Relaxed structures from a DFT study of the Si vacancy at the Lomer edge dislocation in Si (Fd-3m)

They can include metastable forms and reference structures, such as a clean host or a free molecule. Learned potentials proposed many of the starting structures, and made any amorphous part.

The defect in the dipole's cell (Si559, charge -1, net moment 1 μB), relaxed in r2SCAN:
559
Lattice="19.118 -19.3038 -1.9265 19.1181 19.3038 1.9234 0 0 15.3992" pbc="T T T"
Si 19.123 -17.236 -0.003
Si 21.167 -15.863 -0.003
Si 17.285 -15.841 -0.003
Si 15.872 -11.682 -0.002
Si 19.61 -11.738 -0.003
Si 23.458 -11.727 -0.003
Si 12.077 -11.633 0
Si 25.441 -10.362 -0.003
Si 13.997 -10.34 -0.001
Si 17.763 -10.319 -0.002
Si 21.537 -10.342 -0.003
Si 8.271 -6.471 -0.001
Si 12.11 -6.471 -0.001
Si 15.814 -6.319 -0.002
Si 19.529 -6.188 -0.002
Si 23.402 -6.149 -0.002
Si 27.352 -6.02 -0.002
Si 31.271 -6.024 -0.003
Si 10.19 -5.235 -0.001
Si 6.489 -5.019 -0.001
Si 13.893 -5.021 -0.001
Si 17.569 -4.822 -0.002
Si 21.395 -4.797 -0.001
Si 25.295 -4.715 0.001
Si 33.334 -4.731 -0.002
Si 29.313 -4.553 -0.001
Si 9.001 -1.236 -0.001
Si 11.385 -1.238 0
Si 5.401 -0.758 0
Si 14.987 -0.759 0
Si 1.526 -0.7 0.001
Si 18.869 -0.699 0.002
Si 35.884 -0.654 0
Si 22.759 -0.637 0.008
Si 31.944 -0.525 -0.005
Si 26.734 -0.427 0.031
Si 18.828 -18.589 1.923
Si 17.538 -14.487 1.918
Si 21.37 -14.491 1.92
Si 19.5 -13.109 1.919
Si 23.378 -13.132 1.92
Si 15.785 -12.994 1.92
Si 10.188 -9.02 1.918
Si 14.022 -9.038 1.915
Si 17.772 -8.982 1.921
Si 21.545 -8.947 1.921
Si 25.445 -8.924 1.921
Si 29.31 -8.918 1.921
Si 12.115 -7.751 1.921
Si 8.261 -7.748 1.923
Si 15.868 -7.641 1.92
Si 19.618 -7.558 1.921
Si 23.466 -7.557 1.921
Si 27.374 -7.471 1.922
Si 10.191 -3.988 1.923
Si 6.581 -3.716 1.924
Si 13.804 -3.718 1.923
Si 17.39 -3.46 1.922
Si 21.226 -3.423 1.922
Si 25.185 -3.307 1.922
Si 33.454 -3.329 1.922
Si 29.31 -3.086 1.922
Si 8.504 -2.471 1.923
Si 11.881 -2.474 1.924
Si 4.982 -2.094 1.924
Si 15.404 -2.097 1.922
Si 19.202 -2.052 1.922
Si 23.07 -2.006 1.923
Si 35.56 -2.014 1.921
Si 31.56 -1.877 1.922
Si 27.074 -1.839 1.921
Si 7.926 1.902 1.924
Si 12.465 1.9 1.924
Si 3.903 2.03 1.924
Si 16.499 2.03 1.923
Si 20.426 2.075 1.924
Si 34.364 2.117 1.92
Si 24.368 2.159 1.923
Si 30.764 2.539 1.914
Si 10.194 3.117 1.923
Si 28.364 3.203 1.931
Si 6.023 3.349 1.923
Si 14.37 3.346 1.923
Si 18.36 3.44 1.923
Si 22.278 3.473 1.924
Si 26.018 3.8 1.924
Si 32.74 3.755 1.921
Si 8.251 7.49 1.923
Si 12.13 7.489 1.924
Si 16.041 7.573 1.924
Si 19.886 7.565 1.923
Si 23.615 7.628 1.923
Si 27.387 7.705 1.923
Si 10.191 8.933 1.924
Si 14.059 8.938 1.924
Si 17.96 8.958 1.924
Si 21.727 8.99 1.923
Si 25.474 8.992 1.923
Si 29.301 8.992 1.923
Si 23.681 12.995 1.923
Si 16.108 13.143 1.924
Si 19.973 13.114 1.923
Si 18.109 14.504 1.923
Si 21.928 14.49 1.923
Si 28.136 1.439 3.747
Si 29.188 4.929 3.66
Si 19.182 -17.244 3.847
Si 21.201 -15.862 3.846
Si 17.369 -15.841 3.846
Si 15.869 -11.683 3.843
Si 19.608 -11.738 3.844
Si 23.457 -11.727 3.845
Si 12.055 -11.648 3.785
Si 13.984 -10.354 3.817
Si 25.44 -10.362 3.845
Si 10.192 -10.293 3.849
Si 17.761 -10.319 3.845
Si 21.536 -10.342 3.844
Si 8.271 -6.472 3.847
Si 12.11 -6.473 3.845
Si 15.814 -6.319 3.843
Si 19.529 -6.188 3.846
Si 23.402 -6.149 3.845
Si 27.352 -6.02 3.846
Si 31.271 -6.024 3.846
Si 10.191 -5.236 3.848
Si 6.49 -5.02 3.848
Si 13.893 -5.022 3.846
Si 17.569 -4.822 3.845
Si 21.395 -4.797 3.845
Si 25.295 -4.715 3.842
Si 33.334 -4.731 3.845
Si 29.313 -4.553 3.845
Si 9.001 -1.238 3.849
Si 11.386 -1.239 3.848
Si 5.401 -0.759 3.848
Si 14.987 -0.759 3.846
Si 1.526 -0.701 3.847
Si 18.867 -0.702 3.844
Si 35.884 -0.654 3.842
Si 22.758 -0.638 3.837
Si 31.944 -0.524 3.848
Si 26.733 -0.426 3.81
Si 7.539 0.549 3.849
Si 12.848 0.547 3.848
Si 3.591 0.673 3.849
Si 16.8 0.671 3.847
Si 20.686 0.715 3.847
Si 24.582 0.788 3.843
Si 34.064 0.767 3.849
Si 10.191 4.578 3.848
Si 6.157 4.747 3.848
Si 14.225 4.744 3.848
Si 18.128 4.809 3.846
Si 21.953 4.816 3.844
Si 25.618 5.049 3.847
Si 32.968 5.028 3.846
Si 8.224 6.041 3.847
Si 12.158 6.038 3.847
Si 16.12 6.168 3.847
Si 19.994 6.193 3.845
Si 23.686 6.322 3.85
Si 31.067 6.315 3.789
Si 21.724 10.325 3.848
Si 25.461 10.285 3.843
Si 14.057 10.375 3.848
Si 17.957 10.35 3.848
Si 16.038 11.739 3.848
Si 19.879 11.746 3.848
Si 23.619 11.678 3.846
Si 12.13 11.829 3.848
Si 22.113 15.848 3.847
Si 18.284 15.875 3.848
Si 20.302 17.255 3.847
Si 30.48 1.259 3.863
Si 27.446 6.427 3.851
Si 14.017 -9.047 5.746
Si 27.086 -1.828 5.738
Si 18.84 -18.588 5.772
Si 17.565 -14.482 5.771
Si 21.384 -14.49 5.771
Si 19.518 -13.103 5.772
Si 23.386 -13.129 5.771
Si 15.812 -12.99 5.772
Si 10.194 -9.012 5.772
Si 17.771 -8.982 5.769
Si 21.544 -8.948 5.769
Si 25.445 -8.925 5.77
Si 29.309 -8.919 5.77
Si 8.262 -7.747 5.772
Si 12.121 -7.745 5.772
Si 15.863 -7.647 5.76
Si 19.617 -7.558 5.77
Si 23.465 -7.558 5.768
Si 27.373 -7.472 5.769
Si 10.192 -3.991 5.774
Si 6.581 -3.717 5.773
Si 13.805 -3.719 5.771
Si 17.388 -3.464 5.772
Si 21.228 -3.419 5.766
Si 25.189 -3.299 5.755
Si 33.457 -3.332 5.77
Si 29.314 -3.088 5.769
Si 8.504 -2.474 5.773
Si 11.881 -2.476 5.773
Si 4.983 -2.095 5.773
Si 15.404 -2.096 5.771
Si 19.2 -2.052 5.77
Si 23.072 -1.998 5.763
Si 35.56 -2.01 5.768
Si 31.561 -1.884 5.77
Si 7.932 1.901 5.773
Si 12.452 1.899 5.773
Si 3.926 2.028 5.773
Si 16.459 2.025 5.772
Si 20.322 2.058 5.772
Si 24.127 2.111 5.771
Si 34.499 2.103 5.771
Si 27.631 2.466 5.78
Si 30.975 2.496 5.778
Si 10.191 3.115 5.773
Si 6.035 3.348 5.773
Si 14.349 3.345 5.773
Si 18.302 3.439 5.772
Si 22.134 3.462 5.772
Si 25.722 3.735 5.768
Si 32.903 3.725 5.772
Si 29.287 4.019 5.765
Si 8.251 7.49 5.772
Si 12.13 7.488 5.772
Si 16.042 7.572 5.772
Si 19.889 7.563 5.77
Si 23.617 7.629 5.775
Si 27.401 7.729 5.76
Si 10.191 8.933 5.772
Si 14.059 8.938 5.772
Si 17.962 8.956 5.771
Si 21.728 8.99 5.774
Si 25.473 8.995 5.764
Si 23.681 12.995 5.77
Si 16.108 13.143 5.772
Si 19.973 13.114 5.773
Si 18.109 14.504 5.772
Si 21.928 14.49 5.772
Si 19.188 -17.243 7.697
Si 21.206 -15.861 7.697
Si 17.377 -15.838 7.697
Si 15.883 -11.677 7.698
Si 19.619 -11.733 7.697
Si 23.462 -11.725 7.696
Si 12.117 -11.559 7.699
Si 25.443 -10.36 7.696
Si 10.191 -10.288 7.699
Si 14.035 -10.295 7.699
Si 17.772 -10.315 7.698
Si 21.544 -10.337 7.697
Si 8.272 -6.474 7.699
Si 12.115 -6.472 7.698
Si 15.804 -6.337 7.697
Si 19.529 -6.188 7.694
Si 23.401 -6.149 7.689
Si 27.35 -6.023 7.694
Si 31.272 -6.027 7.695
Si 10.193 -5.239 7.698
Si 6.491 -5.021 7.698
Si 13.895 -5.021 7.697
Si 17.561 -4.833 7.695
Si 21.395 -4.795 7.692
Si 25.295 -4.714 7.683
Si 33.335 -4.733 7.694
Si 29.311 -4.559 7.691
Si 9.001 -1.24 7.698
Si 11.384 -1.242 7.698
Si 5.405 -0.76 7.699
Si 14.979 -0.763 7.697
Si 1.532 -0.704 7.698
Si 18.852 -0.708 7.697
Si 22.731 -0.657 7.696
Si 35.894 -0.66 7.696
Si 26.669 -0.539 7.697
Si 31.952 -0.537 7.697
Si 7.541 0.549 7.698
Si 12.843 0.547 7.698
Si 3.597 0.673 7.698
Si 16.787 0.67 7.697
Si 20.662 0.713 7.697
Si 24.539 0.775 7.696
Si 34.085 0.771 7.697
Si 28.117 1.248 7.706
Si 30.495 1.251 7.695
Si 10.191 4.578 7.698
Si 6.162 4.747 7.698
Si 14.22 4.744 7.698
Si 18.117 4.811 7.697
Si 21.934 4.819 7.697
Si 25.61 5.03 7.695
Si 33.003 5.027 7.695
Si 29.303 5.235 7.704
Si 8.226 6.042 7.698
Si 12.155 6.04 7.698
Si 16.113 6.17 7.698
Si 19.982 6.198 7.698
Si 23.683 6.316 7.699
Si 27.392 6.479 7.7
Si 31.216 6.471 7.693
Si 17.957 10.35 7.697
Si 21.724 10.326 7.698
Si 25.462 10.287 7.689
Si 14.057 10.375 7.697
Si 16.038 11.738 7.697
Si 19.879 11.746 7.698
Si 23.619 11.679 7.693
Si 12.13 11.828 7.696
Si 22.114 15.847 7.697
Si 18.284 15.877 7.696
Si 20.303 17.256 7.696
Si 18.84 -18.588 9.622
Si 17.566 -14.482 9.623
Si 21.384 -14.49 9.622
Si 19.518 -13.102 9.622
Si 23.387 -13.129 9.622
Si 15.812 -12.99 9.622
Si 10.195 -9.011 9.626
Si 14.019 -9.045 9.649
Si 17.773 -8.979 9.625
Si 21.548 -8.942 9.622
Si 25.445 -8.923 9.622
Si 29.309 -8.918 9.622
Si 8.262 -7.747 9.627
Si 12.122 -7.745 9.625
Si 15.865 -7.644 9.636
Si 19.62 -7.553 9.623
Si 23.469 -7.549 9.622
Si 27.372 -7.47 9.622
Si 10.191 -3.991 9.623
Si 6.581 -3.718 9.624
Si 13.803 -3.721 9.624
Si 17.383 -3.467 9.62
Si 21.218 -3.429 9.621
Si 25.164 -3.335 9.621
Si 33.458 -3.337 9.621
Si 29.311 -3.104 9.621
Si 8.504 -2.474 9.623
Si 11.88 -2.476 9.623
Si 4.983 -2.095 9.624
Si 15.401 -2.098 9.623
Si 19.193 -2.057 9.621
Si 23.059 -2.012 9.622
Si 35.564 -2.015 9.621
Si 27.057 -1.892 9.621
Si 31.564 -1.889 9.621
Si 7.933 1.901 9.623
Si 12.449 1.898 9.623
Si 3.93 2.028 9.623
Si 16.454 2.025 9.623
Si 20.313 2.057 9.622
Si 24.112 2.105 9.623
Si 34.508 2.106 9.621
Si 27.616 2.476 9.624
Si 30.994 2.477 9.619
Si 10.191 3.115 9.623
Si 6.037 3.349 9.623
Si 14.345 3.345 9.623
Si 18.295 3.44 9.623
Si 22.123 3.463 9.623
Si 25.703 3.734 9.623
Si 32.911 3.728 9.621
Si 29.303 3.989 9.623
Si 8.253 7.491 9.623
Si 12.129 7.489 9.623
Si 16.038 7.574 9.623
Si 19.882 7.566 9.623
Si 23.613 7.628 9.623
Si 27.377 7.753 9.623
Si 10.191 8.934 9.623
Si 14.057 8.939 9.623
Si 17.957 8.96 9.623
Si 21.725 8.99 9.623
Si 25.456 9.016 9.623
Si 23.685 12.99 9.622
Si 16.109 13.141 9.622
Si 19.973 13.115 9.622
Si 18.109 14.505 9.621
Si 21.93 14.487 9.622
Si 19.183 -17.244 11.547
Si 21.201 -15.862 11.547
Si 17.369 -15.841 11.547
Si 19.61 -11.736 11.549
Si 23.458 -11.726 11.547
Si 25.44 -10.361 11.547
Si 10.192 -10.293 11.549
Si 17.762 -10.317 11.548
Si 21.538 -10.339 11.547
Si 19.531 -6.186 11.55
Si 27.35 -6.022 11.549
Si 31.271 -6.026 11.548
Si 10.191 -5.235 11.55
Si 33.335 -4.733 11.548
Si 9.001 -1.239 11.548
Si 11.384 -1.241 11.548
Si 5.405 -0.76 11.549
Si 14.979 -0.762 11.548
Si 1.533 -0.704 11.548
Si 18.851 -0.709 11.547
Si 22.731 -0.657 11.548
Si 35.894 -0.66 11.545
Si 26.67 -0.54 11.545
Si 31.953 -0.538 11.546
Si 7.541 0.549 11.548
Si 12.843 0.548 11.548
Si 3.597 0.673 11.548
Si 16.788 0.671 11.548
Si 20.662 0.712 11.547
Si 24.539 0.775 11.549
Si 34.085 0.771 11.544
Si 28.117 1.248 11.541
Si 30.495 1.25 11.542
Si 10.191 4.578 11.548
Si 6.162 4.747 11.548
Si 14.22 4.744 11.549
Si 18.117 4.811 11.549
Si 21.934 4.819 11.549
Si 33.004 5.026 11.547
Si 29.303 5.234 11.543
Si 8.226 6.042 11.548
Si 12.155 6.04 11.548
Si 16.113 6.17 11.549
Si 19.982 6.198 11.548
Si 23.684 6.316 11.548
Si 27.392 6.479 11.546
Si 21.724 10.327 11.548
Si 14.057 10.375 11.548
Si 17.957 10.35 11.549
Si 16.038 11.739 11.549
Si 19.878 11.748 11.548
Si 12.129 11.829 11.548
Si 22.115 15.846 11.547
Si 18.287 15.874 11.547
Si 20.305 17.254 11.547
Si 15.87 -11.681 11.551
Si 12.057 -11.647 11.611
Si 13.985 -10.353 11.578
Si 8.271 -6.471 11.552
Si 12.111 -6.472 11.552
Si 15.815 -6.318 11.554
Si 23.403 -6.148 11.554
Si 6.49 -5.019 11.55
Si 13.893 -5.021 11.551
Si 17.57 -4.82 11.551
Si 21.397 -4.793 11.552
Si 25.296 -4.713 11.56
Si 29.311 -4.558 11.551
Si 25.61 5.029 11.551
Si 31.216 6.47 11.551
Si 25.463 10.286 11.558
Si 23.62 11.679 11.552
Si 18.828 -18.588 13.472
Si 17.539 -14.487 13.475
Si 21.371 -14.491 13.473
Si 19.501 -13.108 13.473
Si 23.379 -13.131 13.472
Si 15.787 -12.993 13.474
Si 10.188 -9.02 13.48
Si 14.022 -9.038 13.482
Si 17.771 -8.981 13.473
Si 21.545 -8.947 13.473
Si 25.445 -8.924 13.472
Si 29.309 -8.919 13.472
Si 12.115 -7.75 13.476
Si 8.261 -7.748 13.476
Si 15.868 -7.641 13.476
Si 19.618 -7.558 13.473
Si 23.465 -7.558 13.474
Si 27.373 -7.472 13.473
Si 10.192 -3.988 13.474
Si 6.581 -3.716 13.475
Si 13.805 -3.717 13.475
Si 17.391 -3.457 13.475
Si 21.229 -3.418 13.477
Si 25.189 -3.299 13.488
Si 33.457 -3.332 13.472
Si 29.314 -3.088 13.474
Si 8.504 -2.471 13.474
Si 11.881 -2.473 13.474
Si 4.982 -2.093 13.474
Si 15.404 -2.095 13.474
Si 19.203 -2.048 13.476
Si 23.073 -1.998 13.481
Si 35.56 -2.01 13.473
Si 31.561 -1.884 13.473
Si 27.086 -1.83 13.504
Si 7.932 1.901 13.473
Si 12.452 1.899 13.473
Si 3.927 2.028 13.474
Si 16.459 2.025 13.473
Si 20.323 2.057 13.473
Si 24.128 2.111 13.475
Si 34.5 2.103 13.47
Si 27.632 2.464 13.469
Si 30.976 2.494 13.458
Si 10.191 3.115 13.474
Si 6.035 3.348 13.473
Si 14.349 3.345 13.474
Si 18.302 3.439 13.474
Si 22.134 3.462 13.474
Si 25.723 3.734 13.477
Si 32.903 3.725 13.471
Si 29.288 4.016 13.482
Si 8.251 7.491 13.473
Si 12.13 7.489 13.473
Si 16.042 7.572 13.474
Si 19.889 7.563 13.476
Si 23.618 7.629 13.472
Si 27.403 7.727 13.488
Si 10.191 8.934 13.473
Si 14.059 8.938 13.474
Si 17.962 8.957 13.475
Si 21.729 8.99 13.472
Si 25.474 8.994 13.483
Si 23.681 12.996 13.475
Si 16.108 13.143 13.474
Si 19.973 13.115 13.474
Si 18.109 14.505 13.474
Si 21.927 14.491 13.474
Si 12.848 0.548 15.398
Si 7.539 0.55 15.398
Si 3.591 0.673 15.398
Si 16.8 0.672 15.398
Si 20.688 0.717 15.399
Si 24.583 0.787 15.402
Si 34.064 0.767 15.392
Si 30.477 1.255 15.371
Si 10.191 4.579 15.398
Si 6.157 4.747 15.398
Si 14.225 4.744 15.399
Si 18.129 4.809 15.4
Si 21.953 4.815 15.403
Si 25.62 5.048 15.399
Si 32.971 5.029 15.395
Si 8.224 6.041 15.398
Si 12.158 6.039 15.399
Si 16.12 6.168 15.4
Si 19.994 6.193 15.401
Si 23.687 6.32 15.397
Si 27.449 6.423 15.398
Si 21.724 10.325 15.397
Si 25.461 10.285 15.402
Si 14.057 10.375 15.398
Si 17.957 10.351 15.398
Si 16.038 11.739 15.399
Si 19.879 11.746 15.398
Si 23.619 11.679 15.399
Si 12.129 11.828 15.399
Si 22.112 15.849 15.399
Si 18.284 15.878 15.399
Si 20.302 17.257 15.399
Si 28.134 1.438 15.504
Si 31.071 6.317 15.454
Si 29.196 4.928 15.587
